Relaxed structures: Pm-3m KTaO3(110) on P63/m Si3N4(10-10)

2 cells of KTaO3(110) on 2 of Si3N4(10-10), with [1-10] along [0001]; the film is strained by +3.1% and −4.6% in the plane and −0.1% along its normal. The learned potential PET-MAD placed the film on the substrate, for up to three pairs of terminations. DFT then relaxed up to 6 Å on each side of the interface, with the rest of the substrate held and the rest of the film rigid, and the same atoms of each slab alone.

The interface (14 K, 48 N, 42 O, 36 Si and 14 Ta atoms), relaxed in r2SCAN+rVV10:
154
Lattice="5.8054 0 0 0 7.5971 0 0 0 53.76" pbc="T T F"
N 2.179 3.792 7.063
N 5.082 3.792 7.063
N 2.175 6.566 7.181
N 5.078 6.566 7.181
Si 0.724 7.366 7.242
Si 3.627 7.366 7.242
N 0.725 1.39 7.364
N 3.628 1.39 7.364
Si 2.177 2.332 7.769
Si 5.08 2.332 7.769
Si 2.178 5.009 8.136
Si 5.08 5.009 8.136
N 0.726 5.274 9.091
N 3.629 5.274 9.091
N 2.177 2.349 9.525
N 5.08 2.349 9.525
Si 0.726 2.409 10.468
Si 3.629 2.409 10.468
Si 0.724 5.399 10.828
Si 3.627 5.399 10.828
N 2.175 6.233 11.27
N 5.078 6.233 11.27
N 0.725 1.015 11.486
N 3.628 1.015 11.486
N 0.725 3.803 11.492
N 3.628 3.803 11.492
Si 2.177 0.215 11.979
Si 5.08 0.215 11.979
Si 0.726 3.583 13.215
Si 3.628 3.583 13.215
N 2.177 0 13.693
N 5.08 0 13.693
N 2.177 2.776 13.714
N 5.08 2.776 13.714
N 0.726 5.169 13.915
N 3.628 5.169 13.915
Si 2.177 6.005 14.364
Si 5.08 6.005 14.364
Si 2.177 1.377 14.737
Si 5.08 1.377 14.737
N 0.726 1.406 15.685
N 3.628 1.406 15.685
N 2.177 6.191 16.087
N 5.08 6.191 16.087
Si 0.726 6.22 17.036
Si 3.628 6.22 17.036
Si 0.726 1.592 17.409
Si 3.628 1.592 17.409
N 2.177 2.428 17.858
N 5.08 2.428 17.858
N 0.726 0 18.079
N 3.628 0 18.079
N 0.726 4.821 18.059
N 3.628 4.821 18.059
Si 2.177 4.014 18.558
Si 5.08 4.014 18.558
Si 0.726 7.382 19.794
Si 3.628 7.382 19.794
N 2.177 3.774 20.315
N 5.078 3.8 20.261
N 2.18 6.577 20.263
N 5.076 6.574 20.251
N 0.72 1.359 20.53
N 3.635 1.36 20.513
Si 2.182 2.166 20.982
Si 5.075 2.224 20.965
Si 2.178 5.202 21.311
Si 5.075 5.192 21.292
N 0.715 5.3 22.208
N 3.634 5.256 22.238
N 5.063 2.484 22.666
N 2.195 2.107 22.792
Si 0.664 2.632 23.671
Si 3.698 2.654 23.742
Si 3.643 5.445 23.996
Si 0.712 5.459 23.958
Si 2.189 0.525 24.108
N 2.18 6.434 24.251
N 5.081 6.36 24.424
N 0.704 1.153 24.639
N 0.787 3.955 24.597
N 3.655 1.159 24.696
N 3.588 3.96 24.725
Si 5.092 0.309 25.139
K 1.855 2.795 26.684
O 5.186 0.315 26.795
O 0.074 4.45 27.302
K 1.513 6.378 27.855
O 4.13 2.405 28.246
O 4.062 6.189 28.427
Ta 4.622 4.301 28.522
Ta 4.438 0.521 28.573
O 0.053 0.508 29.717
O 2.896 0.545 29.795
O 2.775 4.26 29.777
O 5.712 4.286 30.008
Ta 1.59 4.296 31.211
O 1.397 6.215 31.206
Ta 1.563 0.511 31.285
O 1.369 2.391 31.301
K 4.42 2.419 31.299
K 4.418 6.185 31.289
O 0.029 0.487 32.627
O 2.949 0.497 32.623
O 2.945 4.308 32.631
O 0.016 4.316 32.712
Ta 4.438 0.504 34.075
K 1.535 2.403 34.075
O 4.438 2.403 34.075
Ta 4.438 4.302 34.075
K 1.535 6.201 34.075
O 4.438 6.201 34.075
O 0.084 0.504 35.481
O 2.987 0.504 35.481
O 0.084 4.302 35.481
O 2.987 4.302 35.481
Ta 1.535 0.504 36.887
O 1.535 2.403 36.887
K 4.438 2.403 36.887
Ta 1.535 4.302 36.887
O 1.535 6.201 36.887
K 4.438 6.201 36.887
O 0.084 0.504 38.293
O 2.987 0.504 38.293
O 0.084 4.302 38.293
O 2.987 4.302 38.293
Ta 4.438 0.504 39.7
K 1.535 2.403 39.7
O 4.438 2.403 39.7
Ta 4.438 4.302 39.7
K 1.535 6.201 39.7
O 4.438 6.201 39.7
O 0.084 0.504 41.106
O 2.987 0.504 41.106
O 0.084 4.302 41.106
O 2.987 4.302 41.106
Ta 1.632 0.504 42.521
O 1.419 2.404 42.502
K 4.477 2.402 42.49
Ta 1.632 4.303 42.521
O 1.419 6.202 42.502
K 4.477 6.2 42.49
O 0.036 0.504 43.904
O 0.036 4.303 43.904
O 2.832 0.504 43.996
O 2.832 4.303 43.996
Ta 4.608 0.506 45.268
Ta 4.608 4.304 45.268
O 4.12 2.405 45.428
O 4.12 6.203 45.428
K 1.534 2.405 45.832
K 1.534 6.203 45.832
O 5.707 0.504 46.675
O 5.707 4.302 46.675

The strained slab of Pm-3m KTaO3(110) alone (14 K, 42 O and 14 Ta atoms), relaxed in r2SCAN+rVV10:
70
Lattice="5.8054 0 0 0 7.5971 0 0 0 33.6" pbc="T T F"
O 5.674 0.507 7.026
O 5.674 4.305 7.026
K 1.477 2.406 7.872
K 1.477 6.205 7.872
O 4.061 2.406 8.243
O 4.061 6.205 8.243
Ta 4.563 0.507 8.418
Ta 4.563 4.305 8.418
O 2.768 0.506 9.678
O 2.768 4.305 9.678
O 5.78 0.506 9.799
O 5.78 4.305 9.799
Ta 1.592 0.506 11.166
O 1.367 2.406 11.196
K 4.428 2.406 11.196
Ta 1.592 4.305 11.166
O 1.367 6.204 11.195
K 4.428 6.204 11.196
O 2.958 0.506 12.545
O 2.958 4.305 12.545
O 0.015 0.506 12.595
O 0.015 4.305 12.595
Ta 4.449 0.506 13.993
K 1.547 2.406 13.993
O 4.449 2.406 13.993
Ta 4.449 4.305 13.993
K 1.547 6.204 13.993
O 4.449 6.204 13.993
O 0.095 0.506 15.399
O 2.998 0.506 15.399
O 0.095 4.305 15.399
O 2.998 4.305 15.399
Ta 1.547 0.506 16.805
O 1.547 2.406 16.805
K 4.449 2.406 16.805
Ta 1.547 4.305 16.805
O 1.547 6.204 16.805
K 4.449 6.204 16.805
O 0.095 0.506 18.211
O 2.998 0.506 18.211
O 0.095 4.305 18.211
O 2.998 4.305 18.211
Ta 4.449 0.506 19.617
K 1.547 2.406 19.617
O 4.449 2.406 19.617
Ta 4.449 4.305 19.617
K 1.547 6.204 19.617
O 4.449 6.204 19.617
O 0.095 0.506 21.024
O 2.998 0.506 21.024
O 0.095 4.305 21.024
O 2.998 4.305 21.024
Ta 1.643 0.507 22.439
O 1.43 2.406 22.42
K 4.488 2.405 22.408
Ta 1.643 4.306 22.439
O 1.43 6.205 22.42
K 4.488 6.203 22.408
O 0.047 0.507 23.822
O 0.047 4.305 23.822
O 2.844 0.507 23.913
O 2.844 4.305 23.913
Ta 4.619 0.509 25.186
Ta 4.619 4.307 25.186
O 4.131 2.407 25.346
O 4.131 6.206 25.346
K 1.545 2.407 25.75
K 1.545 6.206 25.75
O 5.718 0.506 26.593
O 5.718 4.305 26.593
